Relaxed surfaces of Cd2OS (Pna21)

Miller indices refer to the conventional cell with roughly a = 6.6 Å, b = 7.8 Å, c = 6.2 Å. A slab's termination, or an adsorbate's site, needn't be the most stable one. Unless it was free, the lattice is the bulk crystal's, which may come from another functional.

A (110) slab (24 Cd, 12 O and 12 S atoms), relaxed in r2SCAN+rVV10 with the first 16 atoms held:
48
Lattice="6.2192 0 0 0 10.1814 0 0 0 28.5997" pbc="T T F"
S 6.198 1.371 12.24
Cd 2.52 1.237 12.425
O 3.087 9.304 12.614
Cd 5.26 9.292 12.874
Cd 2.151 4.631 13.361
O 6.197 4.891 13.382
O 3.087 2.736 13.916
Cd 5.26 2.996 13.937
Cd 2.151 8.516 14.424
O 6.197 8.505 14.684
Cd 5.63 6.391 14.873
S 3.088 6.257 15.057
Cd 2.52 2.284 15.989
S 6.198 2.084 16.099
S 3.088 9.995 16.249
Cd 5.63 9.796 16.359
S 6.032 7.221 6.828
O 3.058 5.027 7.724
Cd 2.066 6.863 7.668
Cd 5.113 5.29 8.055
O 6.076 0.525 8.417
Cd 5.159 8.784 8.629
Cd 1.825 0.022 8.735
O 3.007 8.446 8.869
Cd 2.114 4.027 9.348
O 6.149 4.146 9.578
Cd 5.563 2.032 9.832
S 3.046 1.804 9.988
S 6.165 7.878 10.919
Cd 2.531 7.947 10.999
S 3.094 5.506 11.22
Cd 5.653 5.419 11.33
S 6.173 5.967 17.343
Cd 2.501 5.68 17.441
O 3.068 3.565 17.7
Cd 5.262 3.68 17.788
Cd 2.158 9.218 18.506
O 6.176 9.443 18.451
O 3.047 7.227 18.9
Cd 5.207 7.585 19.126
Cd 5.327 0.917 19.566
Cd 2.214 2.76 19.618
O 6.192 2.897 19.665
S 3.039 0.482 20.341
Cd 2.189 6.377 20.692
Cd 5.413 4.49 20.931
S 6.087 6.838 21.351
S 3.024 4.225 21.51

A (100) slab (16 Cd, 8 O and 8 S atoms), relaxed in r2SCAN+rVV10:
32
Lattice="6.2192 0 0 0 7.6375 0 0 0 25.9669" pbc="T T F"
S 2.918 6.678 6.848
O 3.095 2.812 7.698
Cd 5.145 6.416 7.716
Cd 2.147 4.662 8.117
Cd 5.096 2.964 8.18
Cd 2.557 0.919 8.51
O 6.207 4.759 8.571
S 0.018 0.808 8.676
S 3.181 4.905 10.521
O 3.159 1.016 10.702
Cd 5.731 4.999 10.75
Cd 5.296 0.784 11.05
Cd 2.221 6.943 11.658
Cd 2.65 2.813 11.844
S 0.096 2.902 11.99
O 0.069 6.713 11.97
O 3.179 2.894 13.996
S 3.205 6.721 13.977
Cd 5.76 6.632 14.123
Cd 5.331 3.124 14.309
Cd 2.186 4.602 14.917
Cd 2.621 1.181 15.217
O 0.049 4.835 15.265
S 0.071 1.086 15.446
S 3.128 4.627 17.291
O 3.097 0.94 17.396
Cd 5.667 4.738 17.457
Cd 5.256 0.843 17.85
Cd 1.986 6.783 17.787
Cd 2.035 2.597 18.251
O 6.205 6.63 18.269
S 6.027 2.86 19.119

A (210) slab (32 Cd, 16 O and 16 S atoms), relaxed in r2SCAN+rVV10 with the first 25 atoms held:
64
Lattice="6.2192 0 0 0 16.693 0 0 0 26.0991" pbc="T T F"
Cd 2.52 8.197 10.73
Cd 5.63 12.449 10.909
S 3.088 12.673 10.864
S 6.198 14.882 11.408
Cd 2.52 15.106 11.364
Cd 5.63 2.665 11.543
S 3.088 2.481 11.678
Cd 2.151 4.827 11.757
O 6.197 4.737 12.002
O 3.087 9.176 12.605
Cd 2.151 11.149 12.65
Cd 5.26 9.417 12.703
O 6.197 11.39 12.748
O 3.087 15.829 13.351
Cd 5.26 15.739 13.596
S 6.198 1.392 13.675
Cd 2.52 1.208 13.81
S 3.088 5.684 13.945
Cd 5.63 5.46 13.989
Cd 2.52 8.117 14.444
S 6.198 7.893 14.488
Cd 5.63 12.369 14.623
S 3.088 12.185 14.758
Cd 2.151 14.531 14.838
O 6.197 14.441 15.083
S 6.15 15.553 7.27
S 3.004 2.859 7.535
O 3.107 13.132 7.455
Cd 5.167 13.352 7.752
Cd 2.189 14.934 7.991
S 6.143 5.387 8.102
Cd 5.355 3.062 8.237
S 2.928 9.223 8.404
Cd 2.34 5.037 8.533
Cd 2.194 11.592 8.64
Cd 5.223 9.846 8.866
O 6.19 11.768 8.867
Cd 2.185 1.495 9.481
O 3.09 16.188 9.543
Cd 5.29 16.376 9.509
O 6.203 1.688 9.675
O 3.1 6.093 10.267
Cd 5.304 5.99 10.399
S 6.193 8.363 10.626
O 3.084 2.2 15.658
Cd 5.278 2.378 15.841
Cd 2.178 4.211 15.825
O 6.203 4.373 15.796
O 3.102 8.669 16.506
Cd 5.305 8.732 16.745
Cd 2.47 10.732 16.799
S 6.167 11.076 16.782
Cd 5.655 15.501 17.011
S 3.075 15.339 17.09
Cd 2.161 0.968 17.153
Cd 5.299 5.471 17.449
Cd 2.076 7.122 17.631
S 6.062 1.146 17.862
O 0.016 7.269 17.985
S 3.02 4.892 18.12
Cd 4.888 12.588 18.444
Cd 1.812 13.484 18.44
O 3.007 11.798 18.606
O 6.134 14.202 18.683

A (320) slab (48 Cd, 24 O and 24 S atoms), relaxed in r2SCAN+rVV10:
96
Lattice="6.2192 0 0 0 26.5763 0 0 0 24.6152" pbc="T T F"
S 6.17 13.15 7.125
S 3.079 17.054 7.075
S 3.03 23.253 7.077
S 0.026 19.694 7.362
O 6.126 6.3 7.515
Cd 5.183 24.166 7.627
Cd 2.031 25.414 7.613
O 0.026 25.95 7.613
O 3.032 3.85 7.709
O 3.186 10.82 7.731
Cd 1.757 5.466 7.751
Cd 5.399 17.438 7.791
Cd 4.901 4.664 7.855
Cd 2.185 12.642 7.963
Cd 2.394 19.279 7.952
Cd 5.245 11.049 8.051
Cd 2.25 9.499 9.115
Cd 2.193 15.92 9.133
S 3.093 7.137 9.229
Cd 5.614 7.563 9.207
Cd 5.277 14.249 9.224
S 3.14 0.376 9.261
O 0.045 9.629 9.342
Cd 5.704 0.511 9.35
S 6.208 2.974 9.381
O 3.118 13.956 9.445
O 0.026 16.217 9.365
Cd 2.609 22.606 9.541
S 0.057 22.888 9.54
Cd 2.552 2.815 9.552
O 3.197 20.486 9.562
Cd 5.418 20.503 9.598
S 0.065 12.924 11.195
S 3.185 17.132 11.166
Cd 5.749 17.292 11.217
Cd 5.707 10.451 11.344
S 3.154 10.561 11.267
O 0.086 19.421 11.312
Cd 2.286 19.495 11.298
O 3.139 23.807 11.334
Cd 2.154 25.772 11.282
O 0.006 26.184 11.324
O 3.131 3.935 11.381
S 0.007 6.335 11.389
Cd 2.628 13.062 11.4
Cd 5.334 3.947 11.549
Cd 2.564 6.073 11.502
Cd 5.296 24.206 11.459
Cd 5.673 0.749 13.113
Cd 2.224 2.875 13.066
S 3.117 0.488 13.226
O 0.021 2.887 13.234
Cd 2.187 9.193 13.156
Cd 5.737 20.337 13.215
O 3.116 7.215 13.291
Cd 5.264 7.627 13.333
O 0.029 9.592 13.281
Cd 5.396 13.904 13.317
O 3.195 13.977 13.303
S 0.045 22.837 13.349
Cd 2.597 22.948 13.271
Cd 2.639 16.107 13.398
S 0.075 16.267 13.449
S 3.174 20.475 13.42
Cd 2.309 12.895 15.017
Cd 5.661 4.008 15.064
S 3.166 10.511 15.075
Cd 5.718 10.793 15.074
O 0.087 12.912 15.053
S 3.099 3.849 15.235
O 0.009 19.443 15.17
Cd 2.595 6.312 15.265
O 3.135 17.181 15.251
O 3.155 23.769 15.273
S 0.031 6.447 15.355
Cd 2.167 19.149 15.392
Cd 2.504 25.836 15.409
S 6.203 26.262 15.386
Cd 5.303 17.478 15.483
Cd 5.359 23.899 15.5
Cd 2.135 22.35 16.565
Cd 5.504 14.12 16.663
Cd 5.295 20.757 16.652
Cd 1.792 2.158 16.76
Cd 2.289 15.961 16.824
Cd 4.866 1.357 16.864
O 6.141 2.972 16.907
O 0.077 22.579 16.885
O 3.135 7.449 17.003
Cd 5.14 7.984 17.003
Cd 2.074 9.232 16.988
O 3.016 0.522 17.1
S 3.135 13.705 17.253
S 6.139 10.146 17.538
S 6.188 16.345 17.54
S 3.061 20.249 17.49

A (010) slab (16 Cd, 8 O and 8 S atoms), relaxed in r2SCAN+rVV10:
32
Lattice="6.2192 0 0 0 6.7327 0 0 0 28.0485" pbc="T T F"
S 6.181 0.367 7.006
O 3.166 2.789 7.523
Cd 5.239 2.542 7.588
Cd 2.198 0.956 7.806
Cd 2.563 4.152 9.053
O 3.099 6.26 9.22
S 0.031 3.988 9.335
Cd 5.303 6.341 9.266
Cd 2.202 0.308 11.08
O 0 0.447 11.097
S 3.101 2.674 11.133
Cd 5.637 2.547 11.362
Cd 5.63 5.959 12.83
O 6.204 3.86 13.024
Cd 2.154 3.683 13.229
S 3.106 6.033 13.197
Cd 5.263 3.05 14.82
S 6.216 0.699 14.851
O 3.094 2.872 15.025
Cd 2.521 0.773 15.218
Cd 2.528 4.185 16.686
S 6.211 4.059 16.916
O 3.11 6.286 16.951
Cd 5.312 6.425 16.968
S 3.14 2.745 18.713
Cd 2.193 0.391 18.783
O 6.209 0.473 18.829
Cd 5.672 2.581 18.995
Cd 5.307 5.776 20.242
O 0.056 3.944 20.526
Cd 2.13 4.191 20.461
S 3.072 6.365 21.043

A (120) slab (32 Cd, 16 O and 16 S atoms), relaxed in r2SCAN+rVV10:
64
Lattice="6.2192 0 0 0 15.4806 0 0 0 25.9488" pbc="T T F"
S 6.079 3.992 7.156
S 6.143 7.844 7.168
O 6.124 11.589 7.493
O 0.004 15.463 7.497
Cd 2.056 15.371 7.725
Cd 2.171 4.176 7.842
Cd 1.855 11.229 8.008
Cd 2.128 7.776 8.196
Cd 5.63 13.539 8.165
Cd 5.21 9.849 8.34
Cd 5.693 1.851 8.375
S 3.144 1.961 8.49
S 3.141 13.324 8.522
Cd 5.33 5.933 8.597
O 3.097 5.91 8.707
O 3.071 9.644 8.751
O 0.004 2.011 10.569
O 0.045 5.811 10.637
S 0.052 13.717 10.721
Cd 2.136 1.692 10.827
Cd 2.24 5.69 10.757
S 0.061 9.738 10.755
Cd 2.625 9.899 10.938
Cd 2.578 13.635 11.035
Cd 5.643 3.889 11.5
Cd 5.29 0.358 11.639
O 3.139 0.087 11.908
Cd 5.749 7.537 11.906
O 3.204 11.736 11.934
S 3.15 3.709 11.974
S 3.186 7.665 11.956
Cd 5.41 11.748 12.009
Cd 2.301 11.677 13.94
S 0.076 0.279 13.993
Cd 2.64 0.408 14.043
S 0.041 4.235 13.975
O 0.029 7.858 14.041
O 0.095 11.689 14.015
Cd 2.18 7.586 14.31
Cd 2.534 4.056 14.449
Cd 5.687 9.79 14.914
Cd 5.734 13.526 15.011
Cd 5.245 6.252 15.121
Cd 5.349 2.255 15.192
S 3.161 9.708 15.228
S 3.171 13.687 15.194
O 3.154 2.133 15.312
O 3.114 5.933 15.379
O 6.207 2.034 17.242
O 6.181 13.781 17.197
Cd 2.221 2.011 17.352
S 0.031 10.101 17.427
S 0.035 5.983 17.459
Cd 2.584 6.093 17.573
Cd 2.101 13.576 17.608
Cd 5.238 0.169 17.753
Cd 2.52 9.886 17.784
Cd 4.965 12.196 17.941
Cd 5.28 3.769 18.107
Cd 5.166 8.054 18.224
O 3.113 7.962 18.452
O 3.014 11.836 18.456
S 3.034 0.1 18.781
S 2.969 3.953 18.793

A (210) slab (32 Cd, 16 O and 16 S atoms), relaxed in r2SCAN+rVV10 with the first 24 atoms held:
64
Lattice="6.2192 0 0 0 16.693 0 0 0 27.8392" pbc="T T F"
O 3.087 6.46 12.011
Cd 5.26 6.702 12.109
Cd 2.151 8.434 12.056
O 6.197 8.675 12.154
O 3.087 13.114 12.757
Cd 5.26 13.024 13.002
S 6.198 15.369 13.081
Cd 2.52 15.186 13.216
Cd 5.63 2.745 13.395
S 3.088 2.968 13.351
S 6.198 5.178 13.894
Cd 2.52 5.401 13.85
Cd 5.63 9.653 14.029
S 3.088 9.47 14.164
Cd 2.151 11.816 14.244
O 6.197 11.726 14.488
Cd 2.151 1.445 15.136
O 3.087 16.164 15.091
O 6.197 1.686 15.235
Cd 5.26 16.406 15.19
O 3.087 6.125 15.837
Cd 5.26 6.035 16.082
S 6.198 8.381 16.162
Cd 2.52 8.197 16.297
S 2.95 0.167 7.011
S 6.104 2.755 7.548
Cd 5.266 0.475 7.764
Cd 2.266 2.312 8.027
Cd 2.103 15.41 8.892
O 3.045 13.535 9.177
O 6.156 15.762 9.158
Cd 5.046 13.957 9.441
O 3.062 3.465 9.701
Cd 5.302 3.583 9.801
S 6.108 5.968 9.839
S 2.89 9.76 10.039
Cd 2.186 5.326 10.392
Cd 5.223 9.858 10.658
Cd 2.533 12.179 10.743
S 6.187 12.169 10.781
Cd 5.609 0.098 11.07
S 3.073 16.493 11.075
Cd 2.15 2.111 11.211
O 6.177 2.181 11.339
Cd 5.678 12.557 16.442
S 3.085 12.51 16.547
Cd 2.563 14.947 16.828
Cd 1.986 4.699 16.998
S 6.211 14.963 17.005
Cd 5.647 2.595 17.231
S 3.089 2.465 17.275
O 6.182 4.659 17.408
Cd 4.999 9.691 17.914
O 3.024 9.136 18.129
O 6.143 11.437 18.322
Cd 2.067 11.011 18.499
Cd 2.036 0.878 18.91
O 3.039 15.681 18.898
Cd 5.221 15.932 19.251
S 6.026 1.558 19.53
Cd 5.155 12.619 19.898
Cd 1.971 14.149 20.033
O 6.146 14.38 20.397
S 2.939 11.983 20.668

A (010) slab (16 Cd, 8 O and 8 S atoms), relaxed in r2SCAN+rVV10:
32
Lattice="6.2192 0 0 0 6.7327 0 0 0 28.0835" pbc="T T F"
S 6.106 3.764 7.047
Cd 2.205 4.296 7.516
O 3.15 6.149 7.487
Cd 5.2 5.924 7.852
Cd 2.2 0.441 9.103
O 0.004 0.465 9.274
Cd 5.692 2.623 9.287
S 3.13 2.746 9.273
O 6.207 3.911 11.04
Cd 5.674 6.056 11.103
S 3.12 6.119 11.261
Cd 2.153 3.785 11.352
Cd 5.278 3.085 12.842
S 0.009 0.753 13.111
O 3.118 2.926 13.106
Cd 2.563 0.821 13.271
Cd 2.563 4.188 14.812
S 0.009 4.119 14.972
O 3.118 6.292 14.977
Cd 5.278 6.451 15.242
Cd 2.153 0.419 16.731
S 3.12 2.753 16.822
O 6.207 0.545 17.043
Cd 5.674 2.69 16.98
O 0.004 3.832 18.809
Cd 5.692 5.99 18.796
S 3.13 6.112 18.81
Cd 2.2 3.808 18.981
Cd 5.2 2.557 20.231
Cd 2.205 0.93 20.567
O 3.15 2.783 20.597
S 6.106 0.398 21.036

A (100) slab (24 Cd, 12 O and 12 S atoms), relaxed in r2SCAN+rVV10 with the first 20 atoms held:
48
Lattice="6.2192 0 0 0 7.6375 0 0 0 32.6996" pbc="T T F"
Cd 2.52 2.695 12.044
S 6.198 2.918 11.995
Cd 5.63 6.514 13.923
S 3.088 6.736 13.972
O 3.087 2.834 14.154
Cd 5.26 3.016 14.342
Cd 2.151 4.622 14.991
O 6.197 4.803 15.179
S 6.198 0.901 15.361
Cd 2.52 1.124 15.411
S 3.088 4.72 17.339
Cd 5.63 4.942 17.289
O 3.087 0.984 17.521
Cd 5.26 0.803 17.708
Cd 2.151 6.834 18.358
O 6.197 6.653 18.545
S 6.198 2.918 18.727
Cd 2.52 2.695 18.777
Cd 5.63 6.514 20.655
S 3.088 6.736 20.705
S 2.808 6.706 6.917
O 2.964 2.82 7.618
Cd 5.075 6.494 7.689
Cd 4.969 3.028 8.032
Cd 2.048 4.664 8.148
O 6.09 4.791 8.508
S 6.133 0.907 8.61
Cd 2.461 0.976 8.564
S 3.041 4.749 10.575
O 3.046 0.991 10.746
Cd 5.579 4.957 10.675
Cd 5.209 0.826 10.98
Cd 2.149 6.851 11.623
O 6.187 6.702 11.821
O 3.077 2.883 20.879
Cd 5.259 3.033 21.076
Cd 2.099 4.644 21.719
Cd 2.47 1.138 22.024
O 6.156 4.81 21.954
S 6.15 0.93 22.125
S 3.024 4.725 24.09
Cd 5.57 4.795 24.135
O 2.981 0.972 24.191
Cd 5.158 0.845 24.552
Cd 1.859 6.847 24.668
Cd 1.965 2.675 25.011
O 6.074 6.639 25.082
S 5.917 2.887 25.783

A (110) slab (32 Cd, 16 O and 16 S atoms), relaxed in r2SCAN+rVV10 with the first 24 atoms held:
64
Lattice="6.2192 0 0 0 10.1814 0 0 0 33.6502" pbc="T T F"
Cd 2.151 4.631 13.361
O 6.197 4.891 13.382
O 3.087 2.736 13.916
Cd 5.26 2.996 13.937
Cd 2.151 8.516 14.424
O 6.197 8.505 14.684
Cd 5.63 6.391 14.873
S 3.088 6.257 15.057
Cd 2.52 2.284 15.989
S 6.198 2.084 16.099
S 3.088 9.995 16.249
Cd 5.63 9.796 16.359
S 6.198 5.823 17.291
Cd 2.52 5.689 17.475
O 3.087 3.575 17.664
Cd 5.26 3.563 17.925
Cd 2.151 9.083 18.412
O 6.197 9.343 18.433
O 3.087 7.189 18.966
Cd 5.26 7.448 18.987
Cd 2.151 2.787 19.474
O 6.197 2.776 19.735
Cd 5.63 0.661 19.924
S 3.088 0.527 20.108
S 6.041 7.21 6.806
O 3.067 5.023 7.723
Cd 2.068 6.854 7.665
Cd 5.123 5.282 8.042
O 6.084 0.519 8.402
Cd 5.161 8.78 8.595
Cd 1.833 0.019 8.73
O 3.014 8.442 8.858
Cd 2.122 4.018 9.342
O 6.156 4.135 9.564
Cd 5.565 2.022 9.819
S 3.048 1.796 9.996
S 6.187 7.85 10.872
Cd 2.554 7.942 10.993
S 3.102 5.497 11.218
Cd 5.659 5.394 11.325
S 6.19 1.382 12.235
Cd 2.519 1.227 12.437
O 3.111 9.292 12.612
Cd 5.31 9.255 12.808
S 6.201 6.526 21.137
Cd 2.538 6.743 21.07
S 3.065 4.263 21.327
Cd 5.609 4.031 21.406
S 6.173 0.24 22.395
Cd 2.503 10.136 22.495
O 3.078 8.024 22.772
Cd 5.277 8.127 22.829
O 6.161 3.708 23.504
Cd 2.14 3.48 23.581
O 3.042 1.492 23.965
Cd 5.202 1.848 24.188
Cd 5.313 5.371 24.604
Cd 2.215 7.21 24.686
O 6.192 7.345 24.714
S 3.035 4.931 25.405
Cd 2.186 0.631 25.752
Cd 5.405 8.932 25.982
S 6.085 1.095 26.409
S 3.023 8.668 26.581

A (210) slab (48 Cd, 24 O and 24 S atoms), relaxed in r2SCAN+rVV10 with the first 32 atoms held:
96
Lattice="6.2192 0 0 0 16.693 0 0 0 32.2599" pbc="T T F"
O 3.087 15.829 13.351
Cd 5.26 15.739 13.596
S 6.198 1.392 13.675
Cd 2.52 1.208 13.81
S 3.088 5.684 13.945
Cd 5.63 5.46 13.989
Cd 2.52 8.117 14.444
S 6.198 7.893 14.488
Cd 5.63 12.369 14.623
S 3.088 12.185 14.758
Cd 2.151 14.531 14.838
O 6.197 14.441 15.083
O 3.087 2.187 15.685
Cd 2.151 4.16 15.73
Cd 5.26 2.428 15.784
O 6.197 4.402 15.829
O 3.087 8.84 16.431
Cd 5.26 8.75 16.676
S 6.198 11.096 16.756
Cd 2.52 10.913 16.891
S 3.088 15.388 17.025
Cd 5.63 15.165 17.069
Cd 2.52 1.128 17.525
S 6.198 0.905 17.569
Cd 5.63 5.38 17.703
S 3.088 5.197 17.838
Cd 2.151 7.542 17.918
O 6.197 7.452 18.163
O 3.087 11.891 18.765
Cd 2.151 13.864 18.81
Cd 5.26 12.133 18.864
O 6.197 14.106 18.909
S 6.08 15.603 7.22
S 2.957 2.868 7.526
O 3.062 13.186 7.479
Cd 5.116 13.41 7.804
Cd 2.103 14.977 7.965
S 6.106 5.454 8.068
Cd 5.292 3.148 8.251
S 2.948 9.287 8.324
Cd 2.28 5.031 8.545
Cd 2.148 11.631 8.639
Cd 5.206 9.937 8.929
O 6.163 11.859 8.936
Cd 5.202 16.483 9.423
Cd 2.098 1.504 9.455
O 3.024 16.205 9.528
O 6.135 1.766 9.683
O 3.064 6.081 10.269
Cd 5.275 6.044 10.369
Cd 2.545 8.219 10.594
S 6.196 8.407 10.637
S 3.066 12.637 10.879
Cd 5.636 12.579 10.999
S 6.174 15.019 11.321
Cd 2.534 15.109 11.365
S 3.035 2.474 11.64
Cd 5.584 2.68 11.604
Cd 2.125 4.832 11.809
O 6.156 4.778 11.962
O 3.067 9.132 12.558
Cd 5.231 9.424 12.732
Cd 2.147 11.11 12.658
O 6.191 11.398 12.751
O 3.069 1.797 19.544
Cd 5.254 1.722 19.765
Cd 2.483 3.889 19.892
S 6.158 4.084 19.852
Cd 5.633 8.138 20.151
S 3.07 8.286 20.179
Cd 2.529 10.743 20.54
S 6.199 10.585 20.594
Cd 5.647 15.087 20.818
S 3.087 14.844 20.94
Cd 2.154 0.511 21.064
O 6.184 0.489 21.31
O 3.038 4.818 21.796
Cd 5.218 5.05 22.016
Cd 2.119 6.808 22.041
O 6.159 7.041 21.965
O 3.093 11.305 22.617
Cd 5.296 11.403 22.856
Cd 2.452 13.355 22.946
S 6.153 13.753 22.954
Cd 5.622 1.508 23.241
S 3.048 1.278 23.33
Cd 2.123 3.589 23.296
Cd 5.251 8.14 23.619
Cd 2.063 9.761 23.741
S 6.042 3.852 24.044
O 0.004 9.934 24.09
S 2.988 7.54 24.309
Cd 4.83 15.258 24.613
Cd 1.747 16.082 24.622
O 2.973 14.419 24.76
O 6.094 0.158 24.875

A (120) slab (48 Cd, 24 O and 24 S atoms), relaxed in r2SCAN+rVV10 with the first 32 atoms held:
96
Lattice="6.2192 0 0 0 15.4806 0 0 0 32.5921" pbc="T T F"
Cd 2.151 11.599 13.833
Cd 2.52 0.362 14.025
O 6.197 7.832 14.032
S 6.198 4.131 14.101
Cd 2.151 7.579 14.097
O 6.197 11.673 14.083
S 6.198 0.209 14.194
Cd 2.52 4.065 14.319
Cd 5.63 9.736 14.952
S 3.088 13.592 15.077
O 3.087 2.128 15.187
O 3.087 5.969 15.239
Cd 5.26 6.222 15.174
S 3.088 9.669 15.17
Cd 5.63 13.439 15.246
Cd 5.26 2.202 15.437
Cd 2.151 1.974 17.155
Cd 2.52 6.218 17.347
O 6.197 2.048 17.405
S 6.198 9.988 17.423
Cd 2.151 13.435 17.418
O 6.197 13.688 17.353
S 6.198 6.065 17.515
Cd 2.52 9.921 17.64
Cd 5.63 0.111 18.273
S 3.088 3.968 18.398
S 3.088 0.045 18.491
O 3.087 7.984 18.509
Cd 5.26 12.078 18.495
Cd 5.63 3.815 18.567
O 3.087 11.825 18.56
Cd 5.26 8.058 18.759
S 6.025 3.962 7.211
S 6.075 7.841 7.181
O 6.053 11.619 7.482
O 6.157 15.473 7.549
Cd 1.995 15.377 7.695
Cd 2.141 4.157 7.805
Cd 1.807 11.261 7.893
Cd 2.105 7.783 8.107
Cd 5.574 13.55 8.233
Cd 5.178 9.866 8.348
Cd 5.647 1.842 8.489
S 3.098 1.95 8.47
S 3.075 13.332 8.507
O 3.051 5.917 8.63
Cd 5.288 5.921 8.622
O 3.012 9.67 8.642
O 6.184 2.002 10.672
Cd 2.17 5.718 10.665
O 6.199 5.813 10.67
Cd 2.112 1.695 10.812
S 6.196 9.799 10.775
Cd 2.536 9.968 10.805
S 6.199 13.752 10.78
Cd 2.515 13.669 11.014
Cd 5.648 3.898 11.609
Cd 5.277 0.374 11.822
S 3.136 7.728 11.792
O 3.097 0.098 11.911
S 3.114 3.762 11.877
Cd 5.689 7.572 11.892
O 3.121 11.748 11.883
Cd 5.315 11.794 12.08
Cd 2.206 7.863 20.512
S 0.005 0.414 20.715
O 6.207 4.079 20.681
O 0.012 7.908 20.709
Cd 2.58 12.085 20.7
Cd 2.168 3.802 20.77
S 0.026 11.929 20.8
Cd 2.539 0.278 20.983
Cd 5.624 5.988 21.578
Cd 5.222 2.481 21.78
S 3.089 5.905 21.812
Cd 5.646 9.689 21.787
S 3.086 9.858 21.817
O 3.074 2.175 21.92
O 3.09 13.844 21.922
Cd 5.279 13.939 21.927
O 6.122 9.986 23.95
Cd 2.178 13.736 23.971
O 6.161 13.74 23.962
S 6.208 2.227 24.122
Cd 2.537 2.334 24.103
S 6.184 6.325 24.086
Cd 2.068 9.791 24.244
Cd 2.465 6.107 24.359
Cd 5.215 11.874 24.485
Cd 4.917 8.396 24.699
Cd 5.251 0.019 24.788
Cd 5.104 4.28 24.897
O 3.047 4.184 25.043
O 2.943 8.038 25.11
S 2.915 0.215 25.381
S 2.965 11.816 25.411

A (320) slab (72 Cd, 36 O and 36 S atoms), relaxed in r2SCAN+rVV10 with the first 48 atoms held:
144
Lattice="6.2192 0 0 0 26.5763 0 0 0 30.4198" pbc="T T F"
Cd 5.63 0.711 13.032
Cd 2.151 2.883 12.995
Cd 2.151 9.266 13.148
S 3.088 20.569 13.133
S 3.088 0.544 13.187
O 6.197 2.822 13.248
O 6.197 9.517 13.218
Cd 5.63 20.352 13.203
O 3.087 7.301 13.332
O 3.087 13.996 13.302
Cd 2.52 23.043 13.347
Cd 5.26 7.552 13.402
S 6.198 16.274 13.363
S 6.198 22.826 13.417
Cd 2.52 16.108 13.518
Cd 5.26 13.935 13.556
Cd 2.151 12.879 14.929
Cd 5.63 10.707 14.967
Cd 5.63 3.771 15.138
S 3.088 3.988 15.068
S 3.088 10.54 15.122
Cd 2.151 19.262 15.083
O 6.197 12.818 15.183
O 6.197 19.513 15.153
O 3.087 23.992 15.237
Cd 2.52 6.463 15.282
O 3.087 17.297 15.267
Cd 5.26 17.548 15.337
S 6.198 26.27 15.298
S 6.198 6.246 15.352
Cd 5.26 23.931 15.49
Cd 2.52 26.103 15.453
Cd 5.63 20.702 16.901
Cd 2.151 22.875 16.864
Cd 2.151 2.682 17.018
S 3.088 13.984 17.003
O 6.197 2.933 17.088
Cd 5.63 13.767 17.073
S 3.088 20.536 17.057
O 6.197 22.814 17.118
O 3.087 0.716 17.202
O 3.087 7.411 17.172
S 6.198 9.69 17.232
Cd 2.52 16.458 17.217
Cd 5.26 0.968 17.272
S 6.198 16.241 17.287
Cd 5.26 7.35 17.425
Cd 2.52 9.523 17.388
S 2.966 17.023 7.027
S 2.977 23.211 7.117
S 6.102 13.151 7.188
S 6.112 19.649 7.299
O 6.109 6.296 7.561
Cd 1.994 25.385 7.619
O 6.198 25.885 7.605
O 3.02 3.887 7.706
O 3.121 10.802 7.708
Cd 5.296 17.375 7.73
Cd 5.149 24.093 7.66
Cd 1.775 5.528 7.785
Cd 2.285 19.282 7.817
Cd 4.923 4.627 7.908
Cd 5.179 11.022 8.036
Cd 2.141 12.634 7.953
Cd 2.191 9.518 9.133
Cd 2.107 15.927 9.113
S 3.089 0.385 9.237
Cd 5.583 7.553 9.248
Cd 5.651 0.472 9.319
S 3.062 7.176 9.299
O 6.207 9.633 9.348
Cd 5.225 14.2 9.325
O 6.148 16.199 9.329
S 6.17 2.927 9.436
O 3.044 13.966 9.428
Cd 2.515 2.831 9.525
O 3.087 20.439 9.456
Cd 5.299 20.444 9.546
Cd 2.548 22.57 9.592
S 6.211 22.806 9.581
Cd 2.132 19.411 11.141
S 3.048 17.064 11.207
Cd 5.589 17.284 11.15
O 3.091 3.967 11.347
Cd 5.636 10.474 11.33
S 3.085 10.633 11.263
O 6.167 19.4 11.291
Cd 2.122 25.78 11.267
O 6.182 26.119 11.279
S 6.197 6.301 11.417
S 6.172 12.959 11.371
Cd 2.52 13.13 11.386
O 3.076 23.812 11.352
Cd 5.242 24.151 11.48
Cd 5.277 3.932 11.597
Cd 2.535 6.098 11.57
Cd 2.168 6.302 18.823
Cd 5.644 4.136 18.85
Cd 2.132 12.659 18.94
S 3.087 3.933 19.003
Cd 5.629 23.68 19.034
S 3.062 23.851 19.049
O 6.201 6.266 19.073
O 3.073 10.691 19.141
O 6.186 12.998 19.068
O 3.057 17.41 19.129
Cd 2.526 26.336 19.09
Cd 5.231 11.03 19.153
S 6.157 19.746 19.213
S 6.194 26.177 19.157
Cd 5.242 17.4 19.279
Cd 2.479 19.526 19.27
S 3.101 14.004 20.839
Cd 5.657 14.24 20.828
Cd 5.624 7.403 20.895
Cd 2.189 16.366 20.873
S 3.061 7.306 20.984
O 6.197 16.371 20.963
O 6.154 22.844 20.992
O 3.097 0.601 21.072
S 6.172 3.057 21.12
Cd 2.542 9.762 21.101
O 3.038 20.611 21.091
Cd 2.116 22.61 21.094
Cd 2.473 2.681 21.171
S 6.198 9.849 21.183
Cd 5.301 0.716 21.287
Cd 5.216 20.883 21.307
Cd 2.069 25.788 22.383
Cd 1.814 5.607 22.512
Cd 5.25 24.176 22.467
Cd 4.884 4.706 22.635
Cd 5.394 17.528 22.603
O 6.13 6.347 22.714
Cd 2.186 19.435 22.689
O 0.011 26.008 22.712
O 3.088 10.925 22.814
Cd 5.104 11.425 22.801
Cd 2.039 12.717 22.76
O 2.999 3.937 22.859
S 3.003 17.161 23.121
S 2.992 23.659 23.232
S 6.086 13.599 23.303
S 6.075 19.787 23.392
